Relaxed surfaces of Ce2NdNi9 (R-3m)

Miller indices refer to the conventional cell with roughly a = 5.0 Å, c = 24.7 Å. A slab's termination, or an adsorbate's site, needn't be the most stable one. Unless it was free, the lattice is the bulk crystal's, which may come from another functional.

A (0001) slab with O added as an adsorbate (16 Ce, 8 Nd, 72 Ni and 1 O atoms), relaxed in RPBE with the first 50 atoms held:
97
Lattice="5.0349 8.7208 0 -5.0349 8.7208 0 0 0 32.218" pbc="T T F"
Ni 0 8.616 6.768
Ni 0 17.337 6.768
Ce -2.517 9.979 7.092
Ce 2.517 9.979 7.092
Ce 0 5.869 7.208
Ce 0 14.59 7.208
Ni 0 1.47 8.637
Ni -1.256 3.653 8.622
Ni 1.256 3.653 8.622
Ni 0 10.191 8.637
Ni -1.256 12.374 8.622
Ni 1.256 12.374 8.622
Ni -2.517 5.807 8.68
Ni 2.517 5.807 8.68
Ni -3.765 7.964 8.726
Ni -1.27 7.964 8.726
Ni 1.27 7.964 8.726
Ni 3.765 7.964 8.726
Nd -2.517 10.181 10.626
Nd 2.517 10.181 10.626
Ni 0 0.019 10.745
Ni 0 2.903 10.671
Nd 0 5.808 10.677
Ni -2.517 7.263 10.735
Ni 2.517 7.263 10.735
Ni 0 8.74 10.745
Ni 0 11.623 10.671
Ni -2.517 13.069 10.692
Ni 2.517 13.069 10.692
Nd 0 14.528 10.677
Ni -1.259 3.634 12.738
Ni 1.259 3.634 12.738
Ni -1.259 12.355 12.738
Ni 1.259 12.355 12.738
Ni 0 1.459 12.755
Ni -2.517 5.803 12.766
Ni 2.517 5.803 12.766
Ni -3.779 7.993 12.777
Ni -1.256 7.993 12.777
Ni 1.256 7.993 12.777
Ni 3.779 7.993 12.777
Ni 0 10.18 12.755
Ce 0 5.81 14.148
Ce -2.517 10.177 14.125
Ce 2.517 10.177 14.125
Ce 0 14.531 14.148
Ni 0 2.914 14.847
Ni 0 11.634 14.847
Ni -2.517 7.261 14.871
Ni 2.517 7.261 14.871
Ce 2.519 4.364 15.582
Ce 0.005 8.713 15.574
Ce 2.515 13.082 15.551
Ce 5.034 8.719 15.653
Ni 0 4.375 16.935
Ni -1.264 10.901 16.93
Ni 1.259 10.9 16.928
Ni 3.769 10.902 16.945
Ni -0.006 13.093 16.947
Ni -1.262 6.54 16.964
Ni 1.262 6.541 16.975
Ni 3.772 6.543 16.987
Ni -2.522 8.714 16.954
Ni 2.52 8.717 16.965
Ni -3.771 10.904 16.956
Ni 1.253 15.262 16.982
Ni -0.022 2.938 18.962
Ni -0.005 5.811 18.998
Ni -2.533 7.301 19.036
Ni -2.483 10.12 18.966
Ni 2.505 10.149 18.974
Ni -0.01 11.626 18.972
Nd 2.496 13.098 19.017
Ni -0.017 14.561 19.023
Nd 2.521 4.37 19.092
Ni 2.539 7.288 19.051
Nd 0.009 8.708 19.058
Nd 5.028 8.725 19.276
Ni 1.273 2.224 20.908
Ni -1.295 2.297 20.96
Ni -0.007 4.383 21.032
Ni -1.23 10.902 20.996
Ni 1.225 10.93 20.993
Ni -0.037 13.073 21.031
Ni -1.254 6.525 21.061
Ni 3.736 6.492 21.073
Ni 1.232 6.57 21.069
Ni -2.454 8.693 21.103
Ni 2.459 8.736 21.12
Ni 1.288 15.175 21.085
Ce 0.01 8.74 22.546
Ce 2.327 13.168 22.471
Ce 2.198 4.27 22.699
Ni -2.469 10.227 22.942
Ni 2.547 10.391 22.965
Ce -0.005 1.208 23.114
O 1.375 2.748 24.013

A (0001) slab (16 Ce, 8 Nd and 72 Ni atoms), relaxed in RPBE with the first 50 atoms held:
96
Lattice="5.0349 8.7208 0 -5.0349 8.7208 0 0 0 32.218" pbc="T T F"
Ni 0 8.616 6.768
Ni 0 17.337 6.768
Ce -2.517 9.979 7.092
Ce 2.517 9.979 7.092
Ce 0 5.869 7.208
Ce 0 14.59 7.208
Ni 0 1.47 8.637
Ni -1.256 3.653 8.622
Ni 1.256 3.653 8.622
Ni 0 10.191 8.637
Ni -1.256 12.374 8.622
Ni 1.256 12.374 8.622
Ni -2.517 5.807 8.68
Ni 2.517 5.807 8.68
Ni -3.765 7.964 8.726
Ni -1.27 7.964 8.726
Ni 1.27 7.964 8.726
Ni 3.765 7.964 8.726
Nd -2.517 10.181 10.626
Nd 2.517 10.181 10.626
Ni 0 0.019 10.745
Ni 0 2.903 10.671
Nd 0 5.808 10.677
Ni -2.517 7.263 10.735
Ni 2.517 7.263 10.735
Ni 0 8.74 10.745
Ni 0 11.623 10.671
Ni -2.517 13.069 10.692
Ni 2.517 13.069 10.692
Nd 0 14.528 10.677
Ni -1.259 3.634 12.738
Ni 1.259 3.634 12.738
Ni -1.259 12.355 12.738
Ni 1.259 12.355 12.738
Ni 0 1.459 12.755
Ni -2.517 5.803 12.766
Ni 2.517 5.803 12.766
Ni -3.779 7.993 12.777
Ni -1.256 7.993 12.777
Ni 1.256 7.993 12.777
Ni 3.779 7.993 12.777
Ni 0 10.18 12.755
Ce 0 5.81 14.148
Ce -2.517 10.177 14.125
Ce 2.517 10.177 14.125
Ce 0 14.531 14.148
Ni 0 2.914 14.847
Ni 0 11.634 14.847
Ni -2.517 7.261 14.871
Ni 2.517 7.261 14.871
Ce -2.517 4.363 15.568
Ce 2.517 4.363 15.568
Ce 0 8.717 15.59
Ce 0 17.438 15.59
Ni -3.773 10.903 16.941
Ni -1.262 10.904 16.941
Ni 1.262 10.904 16.941
Ni 3.773 10.903 16.941
Ni 0 4.373 16.952
Ni -3.776 6.542 16.979
Ni -1.259 6.542 16.979
Ni 1.259 6.542 16.979
Ni 3.776 6.542 16.979
Ni -2.517 8.717 16.962
Ni 2.517 8.717 16.962
Ni 0 13.094 16.951
Ni 0 2.915 18.983
Nd -2.517 4.371 19.041
Nd 2.517 4.371 19.041
Ni 0 5.831 19.026
Ni -2.517 7.275 19.046
Ni 2.517 7.275 19.046
Ni -2.518 10.158 18.973
Ni 2.518 10.158 18.973
Ni 0 11.636 18.982
Ni 0 14.551 19.025
Nd 0 8.719 19.089
Nd 0 17.439 19.087
Ni -1.246 2.212 20.991
Ni 1.246 2.212 20.991
Ni 0 4.371 21.038
Ni -1.246 10.934 20.99
Ni 1.246 10.934 20.99
Ni 0 13.092 21.037
Ni -1.261 6.527 21.098
Ni 1.261 6.527 21.098
Ni -2.518 8.709 21.081
Ni 2.518 8.709 21.081
Ni -1.261 15.248 21.097
Ni 1.261 15.248 21.097
Ce -2.518 13.028 22.508
Ce 2.518 13.028 22.508
Ce 0 0.18 22.618
Ce 0 8.911 22.622
Ni -2.516 10.286 22.95
Ni 2.516 10.286 22.95
